Relaxed point defects in Zn2Se2NH3 (Pmn21)

Each is one defect in a periodic cell, named by the atoms that it adds and removes. Nearby atoms may have rearranged, and its site needn't be the most stable one. Unless it was free, the lattice is the bulk crystal's, which may come from another functional.

As in place of one Se atom (AsH24N8Se15Zn16, charge +2, atomic moments summing to 0.5 μB), loosely relaxed in HSE06:
64
Lattice="-8.0028 0 5.4874 8.0028 0 5.4874 0 11.1219 0" pbc="T T T"
Zn -0.041 8.139 0.176
H -1.125 4.149 0.872
Se 2.168 1.058 1.528
N -1.937 4.292 1.479
N 2.078 4.417 1.453
Se -2.088 7.79 1.481
Se 1.959 7.871 1.531
H -1.982 5.288 1.704
H 2.057 5.413 1.683
Se -1.417 0.826 2.047
Zn -2.457 9.812 2.614
Zn 2.078 10.003 2.594
Zn 2.06 3.067 2.988
Zn -1.881 3.076 3.114
H -4.868 6.818 3.617
H -3.259 6.783 3.562
H 3.07 6.75 3.559
H 4.683 6.757 3.564
H -0.892 7.185 3.594
H 0.723 7.236 3.57
As -0.058 10.825 3.699
N 3.875 6.623 4.176
N -4.046 6.667 4.203
N -0.069 6.965 4.16
Se 3.954 10.082 4.197
Se -3.945 3.212 4.337
H -0.032 5.942 4.261
Se -4.105 10.147 4.28
Se 4.086 3.166 4.374
Se 0.122 3.499 4.401
H 3.881 5.648 4.488
H -4.05 5.687 4.502
Zn 3.566 1.043 5.269
Zn -7.783 1.071 5.548
Zn -3.866 1.122 5.549
Zn 0.023 1.323 5.546
Zn 3.903 8.079 5.609
Zn -4.046 8.114 5.652
Zn -0.081 7.851 5.949
H -6.728 4.223 6.337
H -5.118 4.245 6.336
H 5.266 4.079 6.365
H -2.757 4.202 6.385
H 2.926 4.242 6.432
H 1.319 4.351 6.398
H -1.155 4.356 6.45
Se -1.924 0.989 6.973
Se 1.972 0.988 7.024
N -1.993 4.411 7.032
N 2.12 4.439 7.029
Se -2.109 7.958 7.115
Se 1.975 7.97 7.082
H -2.094 5.385 7.324
H 2.174 5.418 7.314
Zn -1.994 10.094 8.299
Zn 1.887 10.055 8.341
Zn -1.931 2.92 8.458
Zn 2.049 2.984 8.476
H -0.878 6.824 9.107
H 0.735 6.841 9.066
N -0.055 6.685 9.695
Se -0.059 10.141 9.778
Se 0.045 3.17 9.851
H -0.035 5.703 9.982

As in place of one Se atom (AsH24N8Se15Zn16, charge +1), relaxed in HSE06:
64
Lattice="-8.0028 0 5.4874 8.0028 0 5.4874 0 11.1219 0" pbc="T T T"
Zn 0.115 1.088 0.096
Zn -0.04 8.203 0.201
H -1.094 4.201 0.937
Se 2.071 0.914 1.547
N -1.923 4.32 1.524
N 2.104 4.348 1.532
Se -2.111 7.87 1.519
Se -1.856 0.948 1.581
Se 1.887 7.876 1.623
H -2.001 5.315 1.745
H 2.076 5.335 1.798
Zn -2.361 9.982 2.591
Zn 2.104 9.982 2.88
Zn 2.112 2.892 3.003
Zn -1.895 2.92 3.056
H -1.022 6.529 3.362
H 4.628 6.759 3.537
H -3.52 6.952 3.465
H 0.562 6.719 3.583
H 3.024 6.805 3.654
H -5.107 6.744 3.758
N -0.299 6.488 4.083
N -4.192 6.702 4.196
N 3.869 6.689 4.218
Se 4.17 10.265 4.178
Se -4.016 10.12 4.304
Se 0.126 3.114 4.384
Se -3.888 3.243 4.409
Se 4.103 3.22 4.375
H -0.225 5.518 4.408
H -4.034 5.72 4.45
H 3.881 5.729 4.573
As 0.528 9.95 4.734
Zn -0.67 8.007 5.368
Zn 4.005 8.278 5.511
Zn -3.932 1.112 5.622
Zn 4.134 1.13 5.615
Zn 0.18 1.05 5.702
Zn -4.164 8.123 5.725
H 5.305 4.097 6.38
H -6.686 4.179 6.389
H -5.075 4.209 6.43
H -2.658 4.208 6.367
H -1.048 4.193 6.411
H 1.316 4.272 6.366
H 2.914 4.43 6.453
Se 1.732 8.589 6.482
Se -1.906 1.005 6.982
N -1.867 4.371 6.996
N 2.064 4.561 7.005
Se 2.182 1.193 7.097
Se -2.2 7.86 7.138
H -1.876 5.361 7.248
H 1.953 5.56 7.168
Zn -1.895 10.061 8.228
Zn 2.007 10.266 8.337
Zn -1.914 2.944 8.489
Zn 2.099 3.124 8.551
H 0.658 6.99 8.991
H -0.934 6.886 9.123
N -0.073 6.765 9.661
Se 0.032 10.161 9.733
Se 0.076 3.226 9.885
H 0.008 5.772 9.905

As in place of one Se atom (AsH24N8Se15Zn16, atomic moments summing to 0.6 μB), relaxed in HSE06:
64
Lattice="-8.0028 0 5.4874 8.0028 0 5.4874 0 11.1219 0" pbc="T T T"
Zn -0.018 1.077 0.123
Zn -0.004 8.201 0.246
H -1.22 4.212 0.869
H 1.196 4.213 0.856
Se -2.009 0.955 1.542
N -2.03 4.379 1.471
N 2.004 4.377 1.462
Se 1.973 0.937 1.567
Se -2.003 7.919 1.612
Se 2.005 7.929 1.614
H -2.033 5.373 1.717
H 2.009 5.369 1.712
Zn -2.041 10.022 2.921
Zn 2.066 10.002 2.941
Zn -2.023 2.937 2.965
Zn 1.999 2.946 2.964
H 0.812 6.826 3.541
H -4.82 6.915 3.61
H -3.212 6.896 3.625
H -0.795 6.854 3.562
H 3.224 6.905 3.603
H 4.833 6.919 3.595
N -4.024 6.739 4.227
N 0.014 6.675 4.162
N 4.034 6.74 4.207
As -0.032 10.205 4.242
Se -4.018 3.188 4.349
Se 4.005 3.2 4.32
Se -0.01 3.272 4.313
Se 4.071 10.148 4.27
Se -4.082 10.154 4.258
H 0.001 5.683 4.421
H -4.037 5.747 4.48
H 4.043 5.747 4.452
Zn 0.019 1.139 5.488
Zn -4.024 1.074 5.605
Zn 4.005 1.094 5.592
Zn 0.054 8.136 5.602
Zn -4.012 8.193 5.712
Zn 4.028 8.174 5.712
H -5.199 4.205 6.335
H -1.197 4.227 6.348
H 5.176 4.207 6.341
H -2.803 4.223 6.354
H 1.193 4.221 6.354
H 2.798 4.214 6.358
Se -1.98 0.986 6.966
Se 1.98 0.99 6.984
N -1.998 4.393 6.962
N 1.995 4.387 6.966
Se 2.006 7.933 7.048
Se -1.961 7.961 7.005
H -1.998 5.386 7.208
H 1.999 5.381 7.209
Zn -1.963 10.053 8.292
Zn 1.963 10.052 8.291
Zn -1.999 2.935 8.446
Zn 1.992 2.937 8.459
H -0.798 6.927 9.108
H 0.808 6.917 9.115
N 0.001 6.753 9.722
Se 0.003 10.159 9.746
Se -0.009 3.187 9.833
H -0.007 5.76 9.969

As in place of one Se atom (AsH24N8Se15Zn16, charge -1), loosely relaxed in HSE06:
64
Lattice="-8.0028 0 5.4874 8.0028 0 5.4874 0 11.1219 0" pbc="T T T"
Zn 0.002 1.088 0.114
Zn 0.002 8.189 0.229
H -1.201 4.213 0.845
H 1.198 4.211 0.843
Se -2.01 0.967 1.497
Se 2.012 0.964 1.498
N -2.001 4.385 1.457
N 1.997 4.384 1.457
Se -2.014 7.911 1.559
Se 2.017 7.911 1.558
H -2.002 5.382 1.694
H 1.998 5.381 1.693
Zn -1.981 2.926 2.949
Zn 1.982 2.924 2.948
Zn -1.917 10.025 2.885
Zn 1.921 10.022 2.885
H -4.761 6.918 3.601
H -3.155 6.916 3.6
H -0.807 6.894 3.647
H 0.795 6.88 3.643
H 3.148 6.923 3.604
H 4.754 6.915 3.598
N -3.957 6.746 4.211
N 3.952 6.748 4.211
Se -3.998 10.153 4.232
Se 4 10.154 4.233
Se -3.98 3.204 4.323
Se 0.002 3.215 4.333
Se 3.983 3.206 4.322
N -0.007 6.7 4.251
As 0.005 10.142 4.258
H -0.014 5.699 4.47
H -3.96 5.754 4.459
H 3.949 5.756 4.459
Zn 0.001 1.025 5.515
Zn -3.982 1.074 5.576
Zn 3.986 1.075 5.575
Zn -3.976 8.201 5.707
Zn 0.004 8.244 5.699
Zn 3.982 8.203 5.707
H -5.2 4.208 6.339
H -2.8 4.215 6.346
H 2.798 4.216 6.348
H 5.197 4.209 6.338
H -1.196 4.214 6.356
H 1.193 4.214 6.355
Se -1.99 0.988 7.01
Se 1.993 0.985 7.009
N -2.001 4.389 6.961
N 1.998 4.389 6.961
Se -2.003 7.905 7.107
Se 2.008 7.906 7.11
H -2.002 5.384 7.202
H 1.999 5.385 7.201
Zn -2.001 10.039 8.319
Zn 2.006 10.04 8.321
Zn -2.016 2.935 8.455
Zn 2.014 2.935 8.456
H -0.809 6.913 9.097
H 0.802 6.908 9.094
N -0.003 6.742 9.705
Se 0.003 10.166 9.737
Se -0.001 3.2 9.815
H -0.005 5.751 9.957

As in place of one Se atom (AsH24N8Se15Zn16, charge +3), loosely relaxed in HSE06:
64
Lattice="-8.0028 0 5.4874 8.0028 0 5.4874 0 11.1219 0" pbc="T T T"
Zn 0.046 1.029 0.104
Zn 0.076 8.177 0.257
H 1.177 4.214 0.882
H -1.217 4.262 0.861
N -2.049 4.399 1.438
Se -1.973 0.999 1.533
N 1.994 4.377 1.473
Se 1.956 0.909 1.627
Se -1.943 7.888 1.615
H -2.079 5.384 1.709
Se 1.985 7.915 1.693
H 1.99 5.361 1.753
Zn -2.396 10.025 2.519
Zn -2.044 3.006 2.934
Zn 2.334 9.989 2.888
Zn 2.02 2.957 2.956
H 4.793 6.597 3.539
H -3.359 6.929 3.544
H -0.859 6.933 3.495
H 3.194 6.739 3.673
H -4.965 6.791 3.716
H 0.744 7.027 3.678
Se -0.022 3.418 4.244
N 4.038 6.576 4.226
N -4.09 6.706 4.225
N -0.117 6.829 4.194
Se 4.359 10.138 4.175
Se -4.016 3.154 4.336
Se -3.987 10.129 4.296
Se 3.977 3.174 4.352
H -3.99 5.721 4.485
H -0.091 5.84 4.462
H 3.988 5.622 4.593
As 1.08 9.88 5.123
Zn 4.155 1.048 5.437
Zn 4.291 8.131 5.5
Zn -4.137 1.077 5.607
Zn -0.226 1.659 5.746
Zn -4.087 8.121 5.739
Zn -0.436 8.075 5.727
H 2.803 4.072 6.336
H -5.213 4.231 6.337
H 1.192 4.2 6.319
H 5.177 4.219 6.285
H -2.878 4.214 6.353
H -1.274 4.354 6.373
Se 1.851 0.587 6.51
Se 2.057 8.196 6.627
N 2.007 4.358 6.919
Se -2.092 0.966 6.967
N -2.093 4.405 6.98
H 2.079 5.369 7.042
Se -2.164 7.844 7.202
H -2.169 5.377 7.287
Zn -1.75 10.029 8.196
Zn -2.067 2.951 8.433
Zn 2.048 10.014 8.406
Zn 1.944 3.334 8.664
H 0.766 6.897 9.084
H -0.836 6.892 9.186
N 0.007 6.731 9.741
Se 0.092 10.114 9.742
Se -0.078 3.14 9.827
H 0.023 5.741 9.999
